Relaxed structures from a DFT study of interstitial H in amorphous In-Ga-Zn oxide (In:Ga:Zn = 1:3:2)

They can include metastable forms and reference structures, such as a clean host or a free molecule. Learned potentials proposed many of the starting structures, and made any amorphous part.

A periodic cell (Ga36HIn12O96Zn24, charge +1), relaxed in r2SCAN:
169
Lattice="12.9185 0 0 0 12.9185 0 0 0 12.9185" pbc="T T T"
O 2.466 2.274 0.057
O 10.754 11.8 0.237
Ga 10.349 4.838 0.29
O 2.13 5.197 0.378
Zn 4.823 8.788 0.47
Zn 6.499 1.269 0.715
O 6.673 3.112 0.681
O 4.747 10.89 0.675
O 7.151 12.314 0.683
Zn 7.385 6.281 0.847
Ga 11.07 1.752 0.918
O 1.35 7.909 0.896
O 11.385 3.573 1.187
O 11.487 8.118 1.232
O 0.619 10.803 1.157
In 2.689 11.322 1.188
O 5.484 5.564 1.435
O 9.195 5.671 1.4
O 8.622 9.798 1.374
In 9.045 12.049 1.411
O 12.562 0.777 1.469
Ga 12.131 11.912 1.455
Zn 1.454 1.593 1.671
Ga 5.774 11.951 1.937
O 9.698 1.134 1.962
Ga 5.615 3.87 2.042
Ga 0.027 7.36 2.067
O 2.564 0.146 2.319
O 4.634 8.363 2.31
Zn 10.314 9.222 2.295
In 2.26 4.768 2.422
O 7.256 7.349 2.419
O 5.967 0.794 2.61
O 0.984 3.162 2.7
O 3.948 3.347 2.719
O 0.111 5.67 2.731
Ga 12.258 3.979 2.806
Ga 5.29 6.756 2.847
Zn 7.166 9.184 2.795
O 11.446 10.828 2.907
O 2.588 10.242 2.985
Zn 8.964 6.504 3.161
Zn 2.809 8.231 3.213
O 6.004 10.708 3.237
O 3.258 6.258 3.429
O 8.724 11.648 3.436
O 6.695 3.649 3.533
O 0.621 8.335 3.53
Zn 0.613 10.289 3.45
Zn 9.991 1.771 3.844
O 9.943 8.091 3.803
Ga 6.7 1.817 3.978
O 11.017 3.516 4.085
Ga 2.413 12.7 4.126
Zn 4.218 10.318 4.169
Ga 10.341 11.569 4.252
Ga 3.718 2.62 4.417
O 5.893 6.319 4.526
O 11.078 0.25 4.634
O 0.794 11.899 4.624
Zn 7.291 11.199 4.656
O 2.322 1.475 4.849
O 8.298 1.612 4.78
O 8.8 5.365 4.766
O 3.945 12.056 4.843
O 7.429 9.17 4.933
Ga 7.007 4.9 4.977
Zn 12.915 7.354 5.05
O 3.905 8.643 5.022
O 5.294 1.896 5.221
Ga 9.216 8.793 5.313
Ga 10.449 4.744 5.414
Zn 3.258 5.723 5.374
O 3.093 3.85 5.628
Ga 12.586 0.011 5.653
O 9.962 10.489 5.699
O 11.721 6.036 5.836
In 5.776 8.061 5.881
O 1.535 6.618 6.11
O 6.769 12.238 6.132
Zn 4.771 0.098 6.224
O 12.637 8.925 6.315
Zn 8.022 0.843 6.522
O 6.279 4.269 6.517
O 12.736 1.556 6.553
In 1.831 2.435 6.728
O 4.224 6.684 6.804
In 2.739 8.167 6.806
O 9.536 7.901 6.875
O 2.336 10.231 6.983
Ga 5.426 2.746 7.117
O 10.326 3.89 7.053
O 6.952 6.855 7.125
O 9.724 0.326 7.243
Zn 0.285 5.505 7.163
O 3.86 1.596 7.332
Ga 0.562 10.215 7.314
O 12.444 11.787 7.318
O 5.527 9.647 7.384
In 10.849 1.994 7.667
In 11.469 7.941 7.709
Ga 6.428 11.23 7.655
In 10.148 11.286 7.661
O 6.823 1.696 7.841
O 0.798 3.845 7.854
In 5.495 5.717 8.085
Ga 8.315 7.383 8.13
O 4.886 12.221 8.16
O 8.073 11.002 8.48
O 4.83 3.828 8.619
Zn 10.57 5.036 8.623
In 3.849 10.375 8.603
O 12.168 6.315 8.713
O 10.646 9.562 8.734
Zn 0.187 0.087 8.799
O 1.626 1.421 8.759
Ga 3.385 0.622 8.862
O 3.059 8.426 8.94
O 0.329 9.412 9.058
O 9.089 6.134 9.208
H 7.902 9.495 9.162
O 11.988 1.589 9.407
O 9.307 2.253 9.404
Ga 0.415 2.941 9.426
O 2.584 11.905 9.412
Ga 7.572 1.709 9.513
O 7.669 8.579 9.467
O 5.652 6.788 9.934
O 11.55 4.034 9.989
O 10.338 11.755 10.024
Ga 1.633 8.475 10.063
Ga 11.75 10.192 10.079
Ga 8.533 11.687 10.172
Ga 4.87 3.15 10.288
O 3.926 1.558 10.385
Ga 5.968 8.533 10.423
O 5.21 10.218 10.355
O 7.341 0.124 10.454
O 12.824 11.786 10.507
Zn 12.739 5.566 10.64
Ga 10.453 2.764 10.735
O 6.691 2.913 10.665
O 1.125 3.937 10.797
Zn 8.39 6.483 10.899
Ga 1.686 11.457 10.935
O 1.21 6.958 11.005
Zn 11.29 12.713 11.43
O 4.158 4.271 11.525
O 1.877 9.72 11.458
O 7.888 10.678 11.541
O 11.847 9.125 11.581
Zn 5.067 6.015 11.687
In 5.966 11.685 11.742
O 10.94 1.554 12.021
O 9.332 3.814 11.97
O 7.076 5.575 11.983
Ga 3.429 1 12.116
Ga 7.484 3.781 12.09
Ga 2.408 3.865 12.063
O 9.193 7.83 12.051
O 11.429 5.964 12.183
O 3.923 7.456 12.277
O 6.462 8.46 12.289
O 2.364 12.432 12.305
Ga 10.982 7.723 12.402
O 5.083 0.479 12.582
Ga 2.23 6.898 12.566
Ga 8.129 9.216 12.605
Zn 0.439 9.358 12.809

A periodic cell (Ga36HIn12O96Zn24, charge +1), relaxed in HSE06:
169
Lattice="12.9185 0 0 0 12.9185 0 0 0 12.9185" pbc="T T T"
O 2.478 2.267 0.039
Ga 10.343 4.834 0.295
O 10.752 11.814 0.252
O 2.142 5.188 0.375
Zn 4.816 8.779 0.469
Zn 6.465 1.262 0.72
O 6.657 3.108 0.686
O 4.739 10.903 0.689
O 7.154 12.309 0.688
Ga 11.071 1.749 0.91
Zn 7.382 6.257 0.86
O 1.331 7.894 0.878
O 0.624 10.815 1.146
O 11.375 3.569 1.189
O 11.483 8.107 1.234
In 2.688 11.338 1.199
O 9.194 5.668 1.403
O 8.632 9.801 1.361
In 9.043 12.054 1.411
O 12.561 0.778 1.457
O 5.499 5.561 1.462
Ga 12.135 11.915 1.456
Zn 1.455 1.598 1.657
Ga 5.788 11.931 1.939
O 9.709 1.124 1.955
Ga 5.611 3.868 2.055
Ga 0.028 7.356 2.066
O 2.551 0.147 2.329
O 4.614 8.345 2.303
Zn 10.326 9.227 2.294
In 2.26 4.77 2.416
O 7.252 7.36 2.416
O 5.967 0.776 2.613
O 0.989 3.171 2.688
O 3.948 3.351 2.732
O 0.109 5.663 2.705
Ga 12.262 3.976 2.799
Zn 7.227 9.194 2.814
Ga 5.314 6.769 2.853
O 11.458 10.832 2.906
O 2.59 10.236 2.974
Zn 8.958 6.504 3.168
Zn 2.816 8.219 3.226
O 6.015 10.697 3.24
O 3.242 6.241 3.443
Zn 0.626 10.286 3.448
O 8.739 11.621 3.427
O 6.692 3.642 3.538
O 0.618 8.326 3.529
Zn 9.989 1.761 3.841
O 9.91 8.111 3.802
Ga 6.691 1.813 3.976
O 11.024 3.507 4.076
Ga 2.41 12.709 4.134
Zn 4.215 10.319 4.159
Ga 10.35 11.559 4.249
Ga 3.714 2.631 4.43
O 5.914 6.331 4.527
O 11.078 0.236 4.643
O 0.796 11.905 4.625
Zn 7.298 11.201 4.659
O 8.288 1.588 4.766
O 8.805 5.346 4.763
O 3.931 12.052 4.85
O 2.328 1.477 4.863
Ga 7.009 4.899 4.976
O 3.918 8.647 5.036
O 7.434 9.173 4.955
Zn 0.005 7.363 5.07
O 5.291 1.902 5.219
Ga 9.219 8.8 5.331
Ga 10.457 4.726 5.408
Zn 3.234 5.724 5.388
O 3.073 3.85 5.635
Ga 12.587 0.007 5.657
O 9.961 10.496 5.704
O 11.735 6.007 5.809
In 5.78 8.063 5.886
O 1.538 6.645 6.144
O 6.772 12.238 6.136
Zn 4.771 0.105 6.216
O 12.612 8.927 6.327
Zn 8.028 0.844 6.523
O 6.276 4.274 6.511
O 12.737 1.548 6.557
In 1.829 2.436 6.731
O 4.23 6.684 6.806
In 2.764 8.17 6.821
O 9.543 7.903 6.888
O 10.335 3.876 7.048
O 2.326 10.214 7
Ga 5.439 2.751 7.125
O 6.947 6.867 7.133
Zn 0.273 5.505 7.163
O 9.733 0.332 7.257
O 3.873 1.608 7.335
Ga 0.554 10.205 7.32
O 12.45 11.783 7.316
O 5.521 9.653 7.387
In 10.858 1.994 7.673
In 11.466 7.96 7.731
Ga 6.423 11.233 7.653
In 10.147 11.296 7.657
O 6.836 1.708 7.845
O 0.802 3.844 7.852
In 5.499 5.724 8.079
Ga 8.313 7.384 8.133
O 4.878 12.22 8.151
O 8.072 11.009 8.474
O 4.862 3.841 8.624
Zn 10.551 5.031 8.621
In 3.849 10.383 8.605
O 1.634 1.42 8.743
O 12.14 6.32 8.699
O 10.658 9.59 8.726
Zn 0.191 0.091 8.793
Ga 3.389 0.625 8.854
O 3.061 8.443 8.945
O 0.321 9.4 9.06
H 7.896 9.506 9.139
O 9.067 6.13 9.21
O 11.999 1.598 9.395
O 9.308 2.256 9.413
Ga 0.42 2.943 9.419
O 2.596 11.909 9.419
Ga 7.577 1.709 9.519
O 7.671 8.595 9.452
O 5.657 6.806 9.919
O 11.539 4.035 9.988
O 10.333 11.747 10.039
Ga 1.633 8.474 10.061
Ga 11.752 10.198 10.085
Ga 8.531 11.679 10.167
Ga 4.873 3.149 10.284
O 7.349 0.119 10.444
O 3.92 1.566 10.375
Ga 5.977 8.547 10.415
O 5.219 10.229 10.352
O 12.827 11.787 10.502
Zn 12.728 5.562 10.642
Ga 10.445 2.774 10.742
O 6.687 2.9 10.676
O 1.117 3.927 10.8
Zn 8.392 6.478 10.91
Ga 1.687 11.459 10.932
O 1.214 6.953 10.994
O 1.865 9.723 11.445
Zn 11.283 12.712 11.435
O 4.147 4.274 11.501
O 7.883 10.682 11.541
O 11.838 9.127 11.584
Zn 5.058 6.021 11.653
In 5.975 11.683 11.74
O 10.943 1.561 12.015
O 9.321 3.809 11.983
O 7.07 5.567 11.984
O 9.19 7.838 12.048
Ga 3.432 0.99 12.098
Ga 7.473 3.776 12.098
Ga 2.408 3.859 12.056
O 11.406 5.967 12.18
O 3.913 7.447 12.277
O 6.457 8.476 12.279
O 2.375 12.424 12.303
Ga 10.976 7.727 12.407
O 5.09 0.47 12.545
Ga 2.223 6.888 12.56
Ga 8.125 9.22 12.6
Zn 0.443 9.36 12.806

A periodic cell (Ga36HIn12O96Zn24, charge -1), relaxed in r2SCAN:
169
Lattice="12.9185 0 0 0 12.9185 0 0 0 12.9185" pbc="T T T"
O 10.698 11.84 0.22
Ga 10.325 4.842 0.278
O 2.112 5.151 0.411
Zn 4.835 8.818 0.479
Zn 6.436 1.303 0.664
O 6.685 3.134 0.654
O 4.726 10.912 0.669
O 7.111 12.359 0.676
Zn 7.405 6.302 0.804
Ga 11.057 1.763 0.896
O 1.399 7.92 1.056
O 0.568 10.764 1.14
In 2.642 11.294 1.125
O 11.369 3.58 1.198
O 11.47 8.099 1.241
O 12.54 0.764 1.44
O 5.497 5.568 1.425
O 9.17 5.619 1.425
O 8.595 9.812 1.387
Ga 12.097 11.898 1.413
In 9 12.062 1.399
Zn 1.426 1.584 1.628
Ga 5.734 11.991 1.926
O 9.69 1.158 1.953
Ga 5.643 3.881 2.025
Ga 12.91 7.372 2.131
O 2.538 0.126 2.264
O 4.71 8.415 2.345
Zn 10.278 9.206 2.3
O 7.271 7.345 2.403
In 2.252 4.749 2.452
O 5.93 0.841 2.589
O 0.963 3.146 2.685
O 3.966 3.343 2.685
Ga 12.243 3.984 2.811
O 0.1 5.669 2.769
Ga 5.299 6.758 2.82
Zn 7.088 9.182 2.778
O 2.564 10.224 2.938
O 11.388 10.842 2.87
Zn 2.795 8.23 3.14
Zn 8.962 6.507 3.155
O 5.98 10.753 3.224
O 3.275 6.282 3.362
Zn 0.585 10.3 3.419
O 8.682 11.725 3.43
O 6.714 3.658 3.525
O 0.512 8.371 3.593
Zn 9.987 1.794 3.846
O 9.933 8.085 3.827
Ga 6.711 1.825 3.965
O 11.02 3.557 4.122
Zn 4.193 10.313 4.132
Ga 2.392 12.7 4.075
Ga 10.307 11.594 4.224
Ga 3.747 2.617 4.383
O 5.861 6.301 4.508
O 11.073 0.263 4.61
Zn 7.274 11.205 4.649
O 0.765 11.926 4.567
O 2.343 1.474 4.802
O 8.296 1.602 4.784
O 8.815 5.391 4.779
O 3.92 12.059 4.801
O 7.398 9.186 4.895
Ga 7.021 4.921 4.973
O 3.873 8.645 4.995
Zn 12.865 7.386 5.133
O 5.306 1.908 5.208
Zn 3.352 5.75 5.327
Ga 9.177 8.781 5.34
O 3.058 3.876 5.523
Ga 10.466 4.788 5.473
Ga 12.573 0.016 5.649
O 9.926 10.499 5.652
In 5.728 8.089 5.857
O 11.728 6.057 6.032
O 1.594 6.621 5.965
O 6.711 12.243 6.114
Zn 4.747 0.104 6.188
O 12.581 8.867 6.446
Zn 8.024 0.799 6.528
O 12.727 1.612 6.476
O 6.299 4.277 6.507
In 1.829 2.455 6.654
O 4.229 6.669 6.818
In 2.72 8.157 6.797
O 9.469 7.941 6.92
O 2.286 10.224 6.949
O 10.194 3.86 7.041
Ga 5.457 2.756 7.13
O 6.925 6.957 7.065
O 9.756 0.326 7.216
O 3.86 1.631 7.303
Zn 0.561 5.657 7.306
O 12.448 11.834 7.292
O 5.454 9.649 7.388
Ga 0.514 10.204 7.362
In 10.858 2.01 7.628
Ga 6.375 11.217 7.649
In 10.135 11.253 7.625
O 6.837 1.683 7.845
O 0.844 3.879 7.813
In 11.435 7.76 7.815
In 5.593 5.751 8.111
O 4.81 12.213 8.124
Ga 8.235 7.444 8.19
O 8.062 11.077 8.353
O 4.878 3.847 8.62
In 3.765 10.334 8.626
O 1.612 1.413 8.688
Zn 10.047 4.948 8.669
O 10.734 9.579 8.684
Ga 3.379 0.595 8.812
O 0.247 6.874 8.835
Zn 0.169 0.075 8.855
O 2.945 8.399 8.916
H 10.617 6.592 8.957
O 8.366 5.777 9.1
O 0.415 9.709 9.178
O 11.997 1.685 9.381
O 9.308 2.285 9.402
Ga 0.496 2.934 9.354
O 2.534 11.908 9.396
Ga 7.589 1.669 9.526
O 7.769 8.397 9.709
O 11.442 4.205 9.865
O 5.438 6.859 9.925
Ga 1.387 8.209 9.882
O 10.285 11.729 10.028
Ga 11.715 10.242 10.093
Ga 8.469 11.53 10.092
O 3.884 1.557 10.336
Ga 4.862 3.138 10.279
O 5.233 10.244 10.315
O 7.342 0.058 10.41
Ga 6.033 8.56 10.373
Zn 12.742 5.601 10.576
O 12.775 11.875 10.563
O 6.673 2.849 10.688
Ga 10.503 2.833 10.692
O 1.069 3.918 10.783
Zn 8.184 6.682 10.787
Ga 1.62 11.312 10.874
O 1.128 6.959 11.239
O 1.844 9.605 11.43
Zn 11.191 12.744 11.417
O 4.113 4.256 11.501
O 11.791 9.129 11.585
O 7.903 10.705 11.605
Zn 5.016 6.029 11.667
In 5.964 11.694 11.725
Ga 3.364 0.946 12.044
O 10.984 1.617 11.987
Ga 7.483 3.823 12.041
O 9.33 3.801 11.968
O 7.014 5.594 11.961
Ga 2.369 3.858 12.053
O 11.425 5.949 12.19
O 9.15 7.75 12.162
O 2.346 12.351 12.226
O 6.437 8.491 12.296
O 3.928 7.409 12.437
Ga 10.961 7.702 12.401
O 5.037 0.488 12.536
Ga 8.12 9.202 12.607
Ga 2.231 6.9 12.685
Zn 0.465 9.278 12.773
O 2.404 2.229 12.908

A periodic cell (Ga36HIn12O96Zn24, charge -1), relaxed in HSE06:
169
Lattice="12.9185 0 0 0 12.9185 0 0 0 12.9185" pbc="T T T"
O 10.698 11.858 0.237
Ga 10.317 4.843 0.285
O 2.124 5.143 0.405
Zn 4.828 8.807 0.481
Zn 6.405 1.295 0.666
O 6.663 3.129 0.656
O 4.717 10.923 0.681
O 7.117 12.354 0.675
Zn 7.402 6.291 0.812
Ga 11.057 1.763 0.888
O 1.379 7.908 1.032
O 0.574 10.778 1.128
In 2.641 11.311 1.138
O 11.359 3.578 1.2
O 11.468 8.094 1.242
O 12.54 0.768 1.428
O 9.167 5.623 1.429
O 8.608 9.822 1.372
Ga 12.103 11.904 1.415
In 9.001 12.074 1.401
O 5.513 5.569 1.455
Zn 1.427 1.589 1.617
O 9.7 1.154 1.949
Ga 5.75 11.971 1.922
Ga 5.64 3.881 2.037
Ga 12.911 7.368 2.125
O 2.526 0.128 2.274
O 4.673 8.397 2.339
Zn 10.294 9.216 2.296
In 2.256 4.752 2.439
O 7.263 7.365 2.398
O 5.935 0.821 2.589
O 0.97 3.157 2.672
O 3.967 3.346 2.697
O 0.097 5.666 2.748
Ga 12.248 3.984 2.803
Ga 5.322 6.776 2.828
Zn 7.166 9.201 2.797
O 2.562 10.222 2.931
O 11.402 10.849 2.873
Zn 8.95 6.51 3.163
Zn 2.799 8.218 3.156
O 5.993 10.742 3.221
O 3.261 6.262 3.378
Zn 0.596 10.296 3.42
O 8.698 11.7 3.421
O 6.712 3.651 3.531
O 0.512 8.361 3.588
Zn 9.987 1.789 3.845
O 9.896 8.11 3.822
Ga 6.702 1.82 3.961
O 11.029 3.555 4.114
Zn 4.194 10.312 4.115
Ga 2.391 12.706 4.083
Ga 10.316 11.59 4.223
Ga 3.743 2.625 4.394
O 5.89 6.318 4.509
O 11.074 0.254 4.619
Zn 7.277 11.213 4.649
O 0.768 11.932 4.569
O 2.349 1.475 4.813
O 8.287 1.581 4.77
O 8.819 5.374 4.777
O 3.911 12.053 4.803
O 7.399 9.196 4.915
Ga 7.022 4.918 4.974
O 3.889 8.65 5.008
Zn 12.872 7.393 5.149
O 5.303 1.909 5.203
Zn 3.32 5.747 5.338
Ga 9.177 8.795 5.353
O 3.05 3.869 5.538
Ga 10.474 4.775 5.469
Ga 12.575 0.013 5.653
O 9.925 10.511 5.657
In 5.733 8.09 5.864
O 11.729 6.042 6.024
O 1.593 6.641 5.994
O 6.715 12.242 6.121
Zn 4.751 0.105 6.18
O 12.554 8.87 6.45
Zn 8.028 0.805 6.53
O 12.734 1.604 6.482
O 6.289 4.28 6.501
In 1.832 2.452 6.657
O 4.229 6.669 6.812
In 2.737 8.16 6.803
O 9.462 7.948 6.926
O 10.208 3.84 7.033
O 2.273 10.207 6.959
Ga 5.464 2.76 7.136
O 6.91 6.966 7.086
O 9.764 0.331 7.228
O 3.872 1.636 7.306
Zn 0.543 5.654 7.316
O 12.454 11.831 7.287
O 5.45 9.654 7.392
Ga 0.503 10.193 7.364
In 10.872 2.006 7.635
In 10.127 11.26 7.624
Ga 6.373 11.217 7.651
O 6.846 1.696 7.85
O 0.859 3.873 7.818
In 11.426 7.775 7.827
In 5.574 5.759 8.105
O 4.805 12.209 8.118
Ga 8.235 7.437 8.194
O 8.06 11.091 8.355
O 4.898 3.855 8.623
In 3.764 10.335 8.623
O 1.626 1.404 8.677
Zn 10.043 4.932 8.658
O 10.739 9.602 8.674
Zn 0.174 0.073 8.848
Ga 3.391 0.588 8.805
O 0.233 6.882 8.834
O 2.941 8.408 8.912
H 10.612 6.614 8.95
O 8.385 5.785 9.105
O 0.403 9.7 9.174
Ga 0.52 2.919 9.349
O 12.013 1.69 9.369
O 9.31 2.283 9.413
O 2.549 11.904 9.403
Ga 7.592 1.674 9.531
O 7.765 8.393 9.708
O 11.421 4.209 9.876
O 5.441 6.87 9.912
Ga 1.384 8.207 9.875
O 10.284 11.722 10.044
Ga 11.715 10.243 10.095
Ga 8.471 11.537 10.092
O 3.883 1.558 10.327
Ga 4.864 3.134 10.273
O 5.234 10.249 10.312
O 7.346 0.061 10.405
Ga 6.035 8.569 10.37
Zn 12.736 5.594 10.579
O 12.781 11.873 10.558
O 6.67 2.846 10.694
Ga 10.489 2.846 10.703
O 1.066 3.898 10.785
Zn 8.173 6.684 10.79
Ga 1.624 11.311 10.873
O 1.142 6.944 11.221
O 1.827 9.601 11.413
Zn 11.195 12.744 11.422
O 4.104 4.255 11.478
Zn 5.006 6.032 11.64
O 11.781 9.129 11.586
O 7.89 10.704 11.592
In 5.969 11.689 11.717
Ga 3.368 0.934 12.028
O 10.982 1.623 11.982
O 9.316 3.795 11.987
Ga 2.371 3.851 12.046
O 7.007 5.589 11.963
Ga 7.47 3.82 12.05
O 11.406 5.954 12.195
O 9.145 7.762 12.162
O 2.356 12.341 12.226
O 6.432 8.506 12.291
O 3.921 7.398 12.433
Ga 10.952 7.706 12.405
O 5.043 0.474 12.502
Ga 8.115 9.21 12.601
Ga 2.226 6.893 12.675
Zn 0.464 9.283 12.768
O 2.419 2.22 12.893

A periodic cell (Ga36HIn12O96Zn24, charge +1), relaxed in r2SCAN:
169
Lattice="12.9185 0 0 0 12.9185 0 0 0 12.9185" pbc="T T T"
O 2.534 2.323 0.073
O 10.748 11.828 0.208
Ga 10.264 4.88 0.312
O 2.124 5.204 0.392
Zn 4.863 8.794 0.504
O 6.62 3.15 0.636
Zn 6.517 1.295 0.678
O 4.737 10.895 0.683
O 7.175 12.326 0.674
Zn 7.259 6.534 0.776
Ga 11.038 1.775 0.927
O 1.421 7.901 1.006
O 0.617 10.831 1.137
O 11.296 3.602 1.225
O 11.537 8.144 1.211
In 2.688 11.342 1.198
O 9.098 5.8 1.335
O 12.552 0.808 1.44
O 8.724 9.83 1.42
Ga 12.128 11.94 1.42
In 9.058 12.054 1.431
O 5.464 5.612 1.471
Zn 1.453 1.605 1.643
Ga 5.792 11.967 1.917
O 9.696 1.133 1.993
Ga 5.632 3.915 2.039
Ga 0 7.327 2.088
O 2.528 0.153 2.332
Zn 10.379 9.219 2.322
In 2.266 4.753 2.432
O 4.569 8.382 2.375
O 5.963 0.804 2.579
O 7.207 7.329 2.621
O 0.965 3.163 2.68
O 3.963 3.373 2.747
Zn 7.225 9.191 2.723
Ga 12.236 3.971 2.811
O 0.077 5.665 2.786
Ga 5.288 6.783 2.894
O 11.467 10.86 2.904
Zn 2.673 8.196 2.956
O 2.543 10.212 2.962
Zn 8.933 6.484 3.157
O 6.052 10.688 3.182
O 3.167 6.297 3.443
O 6.718 3.622 3.517
O 0.554 8.348 3.536
Zn 0.581 10.303 3.461
O 8.727 11.667 3.47
O 9.95 8.077 3.803
Zn 9.972 1.772 3.877
Ga 6.689 1.798 3.965
Zn 4.239 10.23 4.029
O 11.025 3.511 4.123
Ga 2.418 12.685 4.136
Ga 10.349 11.576 4.258
Ga 3.719 2.618 4.429
O 11.093 0.257 4.631
O 5.767 6.189 4.575
Zn 7.278 11.171 4.646
O 0.808 11.875 4.674
O 8.272 1.571 4.795
O 8.805 5.345 4.774
O 3.965 11.993 4.763
O 2.329 1.459 4.864
Ga 7.013 4.856 4.972
O 7.434 9.179 5.019
Zn 0.027 7.329 5.052
O 5.284 1.853 5.219
O 4.037 8.741 5.179
Ga 9.228 8.792 5.308
Ga 10.457 4.746 5.444
Zn 3.287 5.728 5.361
O 3.085 3.847 5.642
Ga 12.583 0 5.657
O 10.008 10.477 5.712
O 11.729 6.053 5.908
In 5.827 7.981 5.868
O 1.545 6.641 6.141
O 6.72 12.152 6.148
Zn 4.731 0.009 6.197
O 12.597 8.916 6.329
Zn 7.987 0.785 6.527
O 6.327 4.169 6.514
O 12.76 1.497 6.617
In 1.836 2.422 6.744
O 4.22 6.659 6.829
O 9.566 7.872 6.849
In 2.781 8.182 6.82
O 2.308 10.252 7.043
Ga 5.439 2.658 7.112
O 10.357 3.881 7.071
O 7 6.753 7.051
O 9.731 0.353 7.202
Zn 0.373 5.497 7.215
O 3.855 1.515 7.324
Ga 0.53 10.191 7.324
O 12.373 11.74 7.353
In 11.486 7.788 7.633
In 10.136 11.322 7.642
In 10.841 1.994 7.706
Ga 6.438 11.191 7.71
O 5.673 9.445 7.763
O 6.805 1.604 7.874
O 0.773 3.807 7.874
In 5.518 5.616 8.012
Ga 8.364 7.247 8.08
O 4.852 12.113 8.121
O 8.128 11.086 8.42
O 4.812 3.759 8.578
Zn 10.613 4.994 8.666
In 3.757 10.396 8.717
Zn 0.187 0.092 8.769
O 1.621 1.433 8.789
O 12.232 6.285 8.769
O 10.52 9.391 8.844
Ga 3.358 0.653 8.897
O 2.961 8.447 8.966
O 0.201 9.412 9.064
O 9.105 6.009 9.193
H 9.611 9.171 9.176
O 11.983 1.545 9.424
O 9.295 2.225 9.43
Ga 7.561 1.665 9.549
Ga 0.389 2.927 9.468
O 7.916 8.402 9.491
Ga 6.08 8.683 9.528
O 2.573 11.953 9.491
O 5.604 6.897 9.71
O 11.562 3.991 10.038
O 10.335 11.646 10.01
Ga 1.537 8.485 10.097
Ga 11.738 10.206 10.161
Ga 8.496 11.577 10.17
Ga 4.874 3.184 10.287
O 5.267 10.172 10.347
O 3.938 1.582 10.402
O 7.358 0.067 10.476
O 12.799 11.812 10.524
O 6.682 2.904 10.667
Zn 12.749 5.535 10.716
Ga 10.369 2.811 10.789
O 1.136 3.933 10.817
Zn 8.227 6.757 10.762
Ga 1.641 11.505 11.001
O 1.174 6.986 11.088
O 4.157 4.394 11.434
Zn 11.251 12.762 11.385
Zn 5.09 6.222 11.497
O 1.832 9.752 11.46
O 11.894 9.102 11.603
O 7.858 10.613 11.565
In 5.968 11.635 11.755
O 7.02 5.665 11.867
O 10.886 1.572 12.032
O 9.277 3.824 12.012
O 9.262 7.9 11.984
Ga 3.456 1.019 12.133
Ga 2.459 3.905 12.052
Ga 7.423 3.896 12.061
O 11.455 5.938 12.246
O 3.923 7.51 12.299
O 2.344 12.487 12.345
Ga 10.999 7.697 12.398
O 5.098 0.45 12.58
Ga 2.264 6.908 12.605
Ga 8.175 9.203 12.667
O 6.631 8.286 12.85
Zn 0.453 9.329 12.872
